Relaxed structures from a DFT study of As on Ag's site at the intrinsic stacking fault on (111) in Ag (Fm-3m)

They can include metastable forms, forms that only their symmetry keeps from distorting, and reference structures, such as a clean host or a free molecule. Many lattices were held, and may come from another functional. Learned potentials proposed many of the starting structures, and made any amorphous part.

A periodic cell with the fault and a point defect at one site (131 Ag and 1 As atoms), relaxed in r2SCAN:
132
Lattice="8.7106 -5.0291 0 0 10.0582 0 0 0 26.1051" pbc="T T T"
Ag 5.807 -3.353 2.359
Ag 1.452 -0.839 2.355
Ag 4.356 -0.839 2.358
Ag 7.259 -0.838 2.359
Ag 0 1.677 2.355
Ag 2.904 1.677 2.355
Ag 5.807 1.676 2.359
Ag 1.452 4.192 2.358
Ag 4.355 4.191 2.359
Ag 7.258 4.191 2.358
Ag 0 6.706 2.359
Ag 2.904 6.706 2.359
Ag 7.259 -4.191 4.729
Ag 2.903 -1.676 4.729
Ag 5.808 -1.677 4.732
Ag 1.452 0.838 4.726
Ag 4.355 0.838 4.729
Ag 7.259 0.838 4.73
Ag 0 3.352 4.729
Ag 2.903 3.352 4.729
Ag 5.806 3.352 4.732
Ag 1.452 5.869 4.732
Ag 4.355 5.867 4.73
Ag 0 8.382 4.729
Ag 7.26 -2.515 7.103
Ag 0 0 7.101
Ag 2.904 0 7.101
Ag 5.809 0 7.1
Ag 8.71 0.002 7.1
Ag 1.452 2.515 7.101
Ag 4.354 2.514 7.103
Ag 7.258 2.513 7.1
Ag 2.905 5.031 7.1
Ag 5.805 5.029 7.1
Ag 1.452 7.545 7.103
Ag 4.356 7.542 7.1
Ag 8.707 -3.35 9.468
Ag 4.363 -0.843 9.467
Ag 7.261 -0.838 9.471
Ag 2.907 1.679 9.468
Ag 5.806 1.675 9.471
Ag 8.71 1.678 9.471
Ag 1.452 4.2 9.467
Ag 4.353 4.191 9.471
Ag 7.251 4.187 9.467
Ag 2.905 6.707 9.471
Ag 5.808 6.704 9.471
Ag 1.452 9.216 9.468
Ag 5.807 -1.676 11.851
Ag 8.705 -1.668 11.851
As 1.452 0.838 11.853
Ag 4.365 0.839 11.851
Ag 7.259 0.838 11.85
Ag 8.706 3.344 11.851
Ag 2.909 3.361 11.851
Ag 5.807 3.353 11.851
Ag 1.452 5.867 11.851
Ag 4.355 5.867 11.85
Ag 7.249 5.868 11.851
Ag 2.908 8.373 11.851
Ag 5.807 -3.353 14.235
Ag 8.706 -3.35 14.238
Ag 4.362 -0.842 14.238
Ag 7.259 -0.838 14.235
Ag 2.908 1.679 14.238
Ag 5.807 1.676 14.235
Ag 1.452 4.199 14.238
Ag 4.355 4.191 14.235
Ag 7.252 4.187 14.238
Ag 0 6.706 14.235
Ag 2.904 6.706 14.235
Ag 1.452 9.215 14.238
Ag 7.259 -4.191 16.606
Ag 2.903 -1.676 16.606
Ag 5.808 -1.677 16.611
Ag 1.452 0.838 16.607
Ag 4.355 0.838 16.606
Ag 7.259 0.838 16.611
Ag 0 3.352 16.606
Ag 2.903 3.352 16.606
Ag 5.806 3.352 16.611
Ag 1.452 5.868 16.611
Ag 4.355 5.867 16.611
Ag 0 8.382 16.606
Ag 4.354 -2.515 18.978
Ag 7.259 -2.515 18.978
Ag 0 0 18.98
Ag 2.903 0 18.98
Ag 5.806 0.001 18.978
Ag 1.452 2.514 18.98
Ag 4.355 2.514 18.978
Ag 7.26 2.515 18.978
Ag -0.001 5.028 18.978
Ag 2.904 5.028 18.978
Ag 5.808 5.03 18.978
Ag 1.452 7.544 18.978
Ag 5.807 -3.353 21.349
Ag 7.259 -0.838 21.349
Ag 5.807 1.676 21.349
Ag 4.355 4.191 21.349
Ag 0 6.705 21.349
Ag 2.904 6.705 21.349
Ag 1.452 -0.838 21.353
Ag 4.355 -0.838 21.351
Ag 0 1.676 21.353
Ag 2.904 1.676 21.353
Ag 1.452 4.19 21.351
Ag 7.259 4.191 21.351
Ag 7.258 -4.191 23.722
Ag 2.904 -1.677 23.722
Ag 5.807 -1.676 23.721
Ag 1.452 0.838 23.722
Ag 4.356 0.838 23.722
Ag 7.259 0.838 23.72
Ag -0.001 3.353 23.722
Ag 2.904 3.353 23.722
Ag 5.807 3.353 23.721
Ag 1.452 5.867 23.721
Ag 4.355 5.867 23.72
Ag 0 8.381 23.722
Ag 4.355 -2.514 26.092
Ag 7.258 -2.514 26.092
Ag 0 0 26.091
Ag 2.904 0 26.091
Ag 5.807 0 26.092
Ag 1.452 2.515 26.091
Ag 4.356 2.515 26.092
Ag 7.259 2.515 26.092
Ag 0 5.029 26.092
Ag 2.903 5.029 26.092
Ag 5.807 5.029 26.092
Ag 1.452 7.543 26.092

A periodic cell with the fault and a point defect at one site (131 Ag and 1 As atoms), relaxed in r2SCAN:
132
Lattice="8.7106 -5.0291 0 0 10.0582 0 0 0 26.1051" pbc="T T T"
Ag 5.807 -3.353 2.358
Ag 1.452 -0.838 2.357
Ag 4.355 -0.838 2.357
Ag 7.26 -0.839 2.36
Ag 0 1.676 2.357
Ag 2.904 1.676 2.352
Ag 5.807 1.676 2.357
Ag 1.452 4.191 2.357
Ag 4.355 4.191 2.357
Ag 7.258 4.19 2.36
Ag 0 6.705 2.358
Ag 2.904 6.706 2.36
Ag 2.904 -1.675 4.73
Ag 5.808 -1.678 4.728
Ag 1.452 0.838 4.727
Ag 4.355 0.838 4.727
Ag 7.261 0.838 4.728
Ag 0.001 3.352 4.73
Ag 2.904 3.353 4.727
Ag 5.806 3.352 4.73
Ag 8.709 3.351 4.728
Ag 1.451 5.869 4.728
Ag 4.356 5.869 4.728
Ag 7.257 5.867 4.728
Ag 4.356 -2.512 7.1
Ag 7.26 -2.517 7.1
Ag 2.904 -0.005 7.093
Ag 5.815 -0.005 7.093
Ag 1.448 2.517 7.093
Ag 4.359 2.517 7.093
Ag 7.257 2.512 7.1
Ag 0.003 5.029 7.1
Ag 2.904 5.038 7.093
Ag 5.804 5.029 7.1
Ag 8.703 5.024 7.093
Ag 1.451 7.546 7.1
Ag 5.807 -3.353 9.475
Ag 8.702 -3.353 9.476
Ag 4.36 -0.846 9.476
Ag 7.259 -0.838 9.475
As 2.904 1.676 9.477
Ag 5.816 1.676 9.476
Ag 1.447 4.199 9.476
Ag 4.36 4.199 9.476
Ag 7.259 4.191 9.475
Ag 0 6.705 9.475
Ag 2.904 6.705 9.475
Ag 1.447 9.212 9.476
Ag 7.26 -4.19 11.854
Ag 5.805 -1.676 11.854
Ag 8.703 -1.672 11.861
Ag 1.447 0.836 11.862
Ag 4.36 0.836 11.862
Ag 7.258 0.84 11.854
Ag 2.904 3.358 11.862
Ag 5.815 3.357 11.861
Ag 1.451 5.866 11.854
Ag 4.356 5.866 11.854
Ag 0.002 8.382 11.854
Ag 2.904 8.373 11.861
Ag 5.807 -3.353 14.234
Ag 1.452 -0.838 14.231
Ag 4.355 -0.838 14.231
Ag 7.257 -0.837 14.236
Ag 0 1.676 14.231
Ag 2.904 1.676 14.233
Ag 5.807 1.676 14.231
Ag 1.452 4.191 14.231
Ag 4.355 4.191 14.231
Ag 7.261 4.192 14.236
Ag 0 6.705 14.234
Ag 2.904 6.703 14.236
Ag 7.26 -4.19 16.607
Ag 2.904 -1.675 16.606
Ag 5.806 -1.676 16.607
Ag 1.452 0.838 16.609
Ag 4.355 0.838 16.609
Ag 7.258 0.839 16.607
Ag 0.001 3.352 16.606
Ag 2.904 3.353 16.609
Ag 5.806 3.352 16.606
Ag 1.451 5.866 16.607
Ag 4.356 5.866 16.607
Ag 0.001 8.382 16.607
Ag 4.355 -2.515 18.977
Ag 7.259 -2.515 18.977
Ag 0.001 0 18.979
Ag 2.904 0 18.981
Ag 5.807 0 18.979
Ag 1.452 2.515 18.981
Ag 4.356 2.515 18.981
Ag 7.259 2.515 18.977
Ag 0 5.029 18.977
Ag 2.904 5.028 18.979
Ag 5.807 5.029 18.977
Ag 1.452 7.544 18.977
Ag 5.807 -3.353 21.348
Ag 7.259 -0.838 21.349
Ag 7.259 4.191 21.349
Ag 0 6.705 21.348
Ag 2.904 6.705 21.349
Ag 1.452 -0.838 21.35
Ag 4.355 -0.838 21.35
Ag 0 1.676 21.35
Ag 2.904 1.676 21.351
Ag 5.807 1.676 21.35
Ag 1.452 4.191 21.35
Ag 4.356 4.191 21.35
Ag 7.259 -4.191 23.72
Ag 2.904 -1.677 23.72
Ag 5.807 -1.676 23.72
Ag 1.451 0.838 23.72
Ag 4.356 0.838 23.72
Ag 7.259 0.838 23.72
Ag -0.001 3.353 23.72
Ag 2.904 3.353 23.72
Ag 5.808 3.353 23.72
Ag 1.452 5.867 23.72
Ag 4.356 5.867 23.72
Ag 0 8.382 23.72
Ag 4.356 -2.515 26.092
Ag 7.259 -2.515 26.092
Ag 0 0 26.091
Ag 2.904 -0.001 26.088
Ag 5.807 0 26.091
Ag 1.451 2.515 26.088
Ag 4.356 2.515 26.088
Ag 7.259 2.514 26.092
Ag 0 5.029 26.092
Ag 2.904 5.029 26.091
Ag 5.807 5.029 26.092
Ag 1.452 7.543 26.092

A periodic cell with the fault and a point defect at one site (131 Ag and 1 As atoms), relaxed in r2SCAN:
132
Lattice="8.7106 -5.0291 0 0 10.0582 0 0 0 26.1051" pbc="T T T"
Ag 5.809 -3.354 2.358
Ag 1.452 -0.838 2.353
Ag 4.358 -0.838 2.354
Ag 7.257 -0.836 2.354
Ag 0 1.676 2.353
Ag 2.902 1.675 2.358
Ag 5.806 1.674 2.354
Ag 1.454 4.193 2.354
Ag 4.352 4.191 2.354
Ag 7.259 4.191 2.353
Ag 0 6.708 2.358
Ag 2.905 6.703 2.354
Ag 7.254 -4.188 4.718
Ag 2.914 -1.682 4.718
Ag 5.811 -1.677 4.728
Ag 1.457 0.841 4.718
Ag 4.353 0.835 4.728
Ag 7.257 0.842 4.728
Ag 5.797 3.347 4.718
Ag 0 3.365 4.718
Ag 2.899 3.352 4.728
Ag 1.454 5.871 4.728
Ag 4.358 5.864 4.728
Ag 0 8.376 4.718
Ag 4.355 -2.515 7.103
Ag 7.254 -2.505 7.103
As 0 0 7.104
Ag 2.914 0 7.103
Ag 5.807 0 7.104
Ag 1.457 2.524 7.103
Ag 4.355 2.515 7.103
Ag 7.254 2.505 7.103
Ag 0 5.029 7.103
Ag 2.904 5.029 7.104
Ag 5.796 5.029 7.103
Ag 1.457 7.534 7.103
Ag 5.797 -3.347 9.489
Ag 1.457 -0.841 9.489
Ag 4.353 -0.835 9.479
Ag 7.257 -0.842 9.479
Ag 0 1.682 9.489
Ag 2.914 1.682 9.489
Ag 5.811 1.677 9.479
Ag 1.453 4.187 9.479
Ag 4.358 4.194 9.479
Ag 7.254 4.188 9.489
Ag 0 6.693 9.489
Ag 2.9 6.706 9.479
Ag 7.259 -4.191 11.856
Ag 2.902 -1.676 11.853
Ag 5.806 -1.673 11.855
Ag 1.452 0.838 11.856
Ag 4.358 0.838 11.855
Ag 7.257 0.836 11.855
Ag 0 3.351 11.853
Ag 2.905 3.356 11.855
Ag 5.808 3.354 11.853
Ag 1.454 5.865 11.855
Ag 4.352 5.867 11.855
Ag 0 8.382 11.856
Ag 5.808 -3.353 14.231
Ag 1.451 -0.838 14.235
Ag 4.354 -0.837 14.232
Ag 7.259 -0.84 14.232
Ag 0 1.676 14.235
Ag 2.903 1.676 14.231
Ag 5.808 1.677 14.232
Ag 1.452 4.189 14.232
Ag 4.357 4.192 14.232
Ag 7.259 4.191 14.235
Ag 0 6.706 14.231
Ag 2.902 6.706 14.232
Ag 7.258 -4.191 16.611
Ag 2.903 -1.676 16.608
Ag 5.807 -1.676 16.604
Ag 1.452 0.838 16.611
Ag 4.355 0.838 16.604
Ag 7.259 0.838 16.604
Ag 0 3.352 16.608
Ag 2.904 3.353 16.604
Ag 5.808 3.353 16.608
Ag 1.452 5.867 16.604
Ag 4.355 5.867 16.604
Ag 0 8.381 16.611
Ag 4.355 -2.515 18.978
Ag 7.259 -2.514 18.979
Ag 0 0 18.981
Ag 2.904 0 18.979
Ag 5.807 0 18.976
Ag 1.452 2.515 18.979
Ag 4.355 2.514 18.978
Ag 7.259 2.514 18.979
Ag 0 5.029 18.978
Ag 2.904 5.029 18.976
Ag 5.806 5.029 18.979
Ag 1.452 7.543 18.979
Ag 5.806 -3.352 21.349
Ag 1.452 -0.839 21.348
Ag 4.355 -0.838 21.349
Ag 7.258 -0.838 21.349
Ag 0 1.677 21.348
Ag 2.904 1.677 21.349
Ag 5.808 1.676 21.349
Ag 1.452 4.191 21.349
Ag 4.355 4.191 21.349
Ag 7.258 4.19 21.348
Ag 0 6.704 21.349
Ag 2.903 6.705 21.349
Ag 7.258 -4.19 23.715
Ag 2.904 -1.676 23.719
Ag 5.807 -1.676 23.721
Ag 1.453 0.839 23.715
Ag 4.356 0.838 23.721
Ag 7.259 0.838 23.721
Ag 0 3.353 23.719
Ag 2.904 3.353 23.721
Ag 5.807 3.353 23.719
Ag 1.452 5.867 23.721
Ag 4.355 5.867 23.721
Ag 0 8.38 23.715
Ag 4.356 -2.515 26.094
Ag 7.259 -2.515 26.089
Ag 0 0 26.082
Ag 2.903 0 26.089
Ag 5.807 0 26.091
Ag 1.452 2.514 26.089
Ag 4.355 2.514 26.094
Ag 7.259 2.515 26.089
Ag 0 5.03 26.094
Ag 2.904 5.029 26.091
Ag 5.807 5.029 26.089
Ag 1.452 7.544 26.089

A periodic cell with the fault and a point defect at one site (131 Ag and 1 As atoms), relaxed in r2SCAN:
132
Lattice="8.7106 -5.0291 0 0 10.0582 0 0 0 26.1051" pbc="T T T"
Ag 5.807 -3.353 2.359
Ag 8.701 -3.353 2.359
Ag 4.36 -0.847 2.359
Ag 7.259 -0.838 2.359
As 2.904 1.676 2.359
Ag 5.817 1.676 2.359
Ag 1.447 4.2 2.359
Ag 4.36 4.2 2.359
Ag 7.259 4.191 2.359
Ag 0 6.705 2.359
Ag 2.904 6.705 2.359
Ag 1.447 9.211 2.359
Ag 7.262 -4.187 4.734
Ag 5.802 -1.676 4.734
Ag 8.7 -1.67 4.744
Ag 1.447 0.836 4.744
Ag 4.36 0.836 4.744
Ag 7.256 0.842 4.734
Ag 2.904 3.358 4.744
Ag 5.818 3.359 4.744
Ag 1.45 5.863 4.734
Ag 4.357 5.863 4.734
Ag 0.005 8.382 4.734
Ag 2.904 8.369 4.744
Ag 7.256 -2.515 7.108
Ag 0.002 0.001 7.104
Ag 2.904 0 7.11
Ag 5.805 0.001 7.104
Ag 8.71 0.003 7.108
Ag 1.452 2.514 7.11
Ag 4.355 2.514 7.11
Ag 7.262 2.514 7.108
Ag 2.904 5.027 7.104
Ag 5.808 5.032 7.108
Ag 1.45 7.541 7.108
Ag 4.357 7.541 7.108
Ag 5.807 -3.353 9.477
Ag 1.452 -0.838 9.478
Ag 4.355 -0.838 9.478
Ag 7.258 -0.838 9.473
Ag 0 1.676 9.478
Ag 2.904 1.676 9.486
Ag 5.807 1.676 9.478
Ag 1.452 4.191 9.478
Ag 4.355 4.191 9.478
Ag 7.26 4.191 9.473
Ag 0 6.705 9.477
Ag 2.904 6.704 9.473
Ag 7.259 -4.191 11.85
Ag 5.807 -1.677 11.85
Ag 7.259 0.838 11.85
Ag 1.452 5.867 11.85
Ag 4.355 5.867 11.85
Ag 0 8.382 11.85
Ag 2.904 -1.677 11.853
Ag 1.451 0.838 11.857
Ag 4.356 0.838 11.857
Ag -0.001 3.353 11.853
Ag 2.904 3.354 11.857
Ag 5.808 3.353 11.853
Ag 5.807 -3.353 14.229
Ag 1.452 -0.839 14.232
Ag 4.355 -0.839 14.232
Ag 7.258 -0.838 14.231
Ag -0.001 1.677 14.232
Ag 2.904 1.676 14.233
Ag 5.808 1.677 14.232
Ag 1.451 4.191 14.232
Ag 4.356 4.191 14.232
Ag 7.26 4.192 14.231
Ag 0 6.705 14.229
Ag 2.904 6.704 14.231
Ag 7.259 -4.19 16.606
Ag 5.806 -1.677 16.606
Ag 8.709 -1.675 16.606
Ag 1.451 0.838 16.604
Ag 4.356 0.838 16.604
Ag 7.259 0.839 16.606
Ag 2.904 3.353 16.604
Ag 5.809 3.354 16.606
Ag 1.451 5.866 16.606
Ag 4.356 5.866 16.606
Ag 0.001 8.382 16.606
Ag 2.904 8.38 16.606
Ag 4.355 -2.515 18.979
Ag 7.258 -2.514 18.979
Ag 0 0 18.977
Ag 2.904 -0.001 18.971
Ag 5.807 0 18.977
Ag 1.45 2.515 18.971
Ag 4.357 2.515 18.971
Ag 7.26 2.515 18.979
Ag -0.001 5.03 18.979
Ag 2.904 5.029 18.977
Ag 5.808 5.03 18.979
Ag 1.452 7.543 18.979
Ag 5.807 -3.353 21.348
Ag 1.452 -0.838 21.346
Ag 4.355 -0.838 21.346
Ag 0 1.677 21.346
Ag 2.904 1.676 21.338
Ag 5.807 1.677 21.346
Ag 1.452 4.19 21.346
Ag 4.355 4.19 21.346
Ag 0 6.705 21.348
Ag 7.259 -0.839 21.352
Ag 7.258 4.191 21.352
Ag 2.904 6.706 21.352
Ag 2.904 -1.675 23.72
Ag 5.808 -1.679 23.716
Ag 1.452 0.838 23.714
Ag 4.355 0.838 23.714
Ag 7.262 0.839 23.716
Ag 8.71 3.35 23.716
Ag 0.002 3.352 23.72
Ag 2.904 3.352 23.714
Ag 5.806 3.352 23.72
Ag 1.45 5.869 23.716
Ag 4.357 5.869 23.716
Ag 7.256 5.868 23.716
Ag 4.357 -2.51 26.089
Ag 7.262 -2.518 26.089
Ag 2.904 -0.005 26.079
Ag 5.818 -0.006 26.079
Ag 1.447 2.517 26.079
Ag 4.36 2.517 26.079
Ag 7.256 2.511 26.089
Ag 0.005 5.029 26.089
Ag 2.904 5.042 26.079
Ag 5.802 5.029 26.089
Ag 8.7 5.023 26.079
Ag 1.45 7.548 26.089

A periodic cell with the fault and a point defect at one site (131 Ag and 1 As atoms), relaxed in r2SCAN:
132
Lattice="8.7106 -5.0291 0 0 10.0582 0 0 0 26.1051" pbc="T T T"
Ag 5.797 -3.347 2.372
Ag 1.457 -0.841 2.372
Ag 4.353 -0.835 2.363
Ag 7.257 -0.842 2.363
Ag 0 1.682 2.372
Ag 2.914 1.682 2.372
Ag 5.811 1.677 2.363
Ag 1.454 4.187 2.363
Ag 4.358 4.194 2.363
Ag 7.254 4.188 2.372
Ag 0 6.693 2.372
Ag 2.899 6.706 2.363
Ag 7.259 -4.191 4.737
Ag 2.902 -1.675 4.732
Ag 5.806 -1.674 4.735
Ag 1.452 0.838 4.737
Ag 4.358 0.838 4.735
Ag 7.257 0.836 4.735
Ag 0 3.351 4.732
Ag 2.905 3.355 4.735
Ag 5.809 3.354 4.732
Ag 1.454 5.865 4.735
Ag 4.352 5.867 4.735
Ag 0 8.382 4.737
Ag 4.354 -2.514 7.101
Ag 7.259 -2.515 7.106
Ag 0 0 7.113
Ag 2.903 0 7.106
Ag 5.807 0 7.104
Ag 1.452 2.514 7.106
Ag 4.356 2.515 7.101
Ag 7.259 2.515 7.106
Ag 0 5.028 7.101
Ag 2.904 5.029 7.104
Ag 5.807 5.029 7.106
Ag 1.452 7.544 7.106
Ag 5.807 -3.353 9.476
Ag 1.453 -0.839 9.481
Ag 4.356 -0.838 9.474
Ag 7.259 -0.838 9.474
Ag 0 1.678 9.481
Ag 2.904 1.676 9.476
Ag 5.807 1.676 9.474
Ag 1.452 4.191 9.474
Ag 4.355 4.191 9.474
Ag 7.258 4.19 9.481
Ag 0 6.705 9.476
Ag 2.904 6.705 9.474
Ag 7.258 -4.19 11.852
Ag 2.904 -1.677 11.852
Ag 5.807 -1.676 11.85
Ag 1.453 0.839 11.852
Ag 4.355 0.838 11.85
Ag 7.259 0.838 11.85
Ag 0 3.353 11.852
Ag 2.903 3.353 11.85
Ag 5.806 3.352 11.852
Ag 1.452 5.867 11.85
Ag 4.355 5.867 11.85
Ag 0 8.381 11.852
Ag 5.806 -3.352 14.229
Ag 1.453 -0.839 14.228
Ag 4.355 -0.838 14.23
Ag 7.259 -0.838 14.23
Ag 0 1.677 14.228
Ag 2.904 1.677 14.229
Ag 5.807 1.676 14.23
Ag 1.452 4.191 14.23
Ag 4.355 4.191 14.23
Ag 7.258 4.19 14.228
Ag 0 6.705 14.229
Ag 2.903 6.705 14.23
Ag 7.258 -4.19 16.6
Ag 2.904 -1.676 16.604
Ag 5.807 -1.676 16.606
Ag 1.453 0.839 16.6
Ag 4.356 0.838 16.606
Ag 7.259 0.838 16.606
Ag 0 3.353 16.604
Ag 2.904 3.353 16.606
Ag 5.807 3.353 16.604
Ag 1.452 5.867 16.606
Ag 4.355 5.867 16.606
Ag 0 8.38 16.6
Ag 4.356 -2.515 18.98
Ag 7.259 -2.515 18.975
Ag 0 0 18.967
Ag 2.903 0 18.975
Ag 5.807 0 18.976
Ag 1.452 2.514 18.975
Ag 4.354 2.514 18.98
Ag 7.259 2.515 18.975
Ag 0 5.03 18.98
Ag 2.904 5.029 18.976
Ag 5.807 5.029 18.975
Ag 1.452 7.544 18.975
Ag 5.809 -3.354 21.349
Ag 1.452 -0.838 21.344
Ag 4.358 -0.838 21.346
Ag 7.257 -0.836 21.346
Ag 0 1.676 21.344
Ag 2.902 1.675 21.349
Ag 5.806 1.674 21.346
Ag 1.454 4.193 21.346
Ag 4.352 4.191 21.346
Ag 7.259 4.191 21.344
Ag 0 6.708 21.349
Ag 2.905 6.703 21.346
Ag 7.254 -4.188 23.708
Ag 2.914 -1.682 23.708
Ag 5.811 -1.677 23.718
Ag 1.457 0.841 23.708
Ag 4.353 0.835 23.718
Ag 7.257 0.842 23.718
Ag 5.797 3.347 23.708
Ag 0 3.365 23.708
Ag 2.899 3.352 23.718
Ag 1.454 5.871 23.718
Ag 4.358 5.864 23.718
Ag 0 8.376 23.708
Ag 4.355 -2.515 26.093
Ag 7.253 -2.505 26.093
As 0 0 26.093
Ag 2.914 0 26.093
Ag 5.807 0 26.093
Ag 1.457 2.524 26.093
Ag 4.355 2.515 26.093
Ag 7.253 2.505 26.093
Ag 0 5.029 26.093
Ag 2.904 5.029 26.093
Ag 5.796 5.029 26.093
Ag 1.457 7.534 26.093
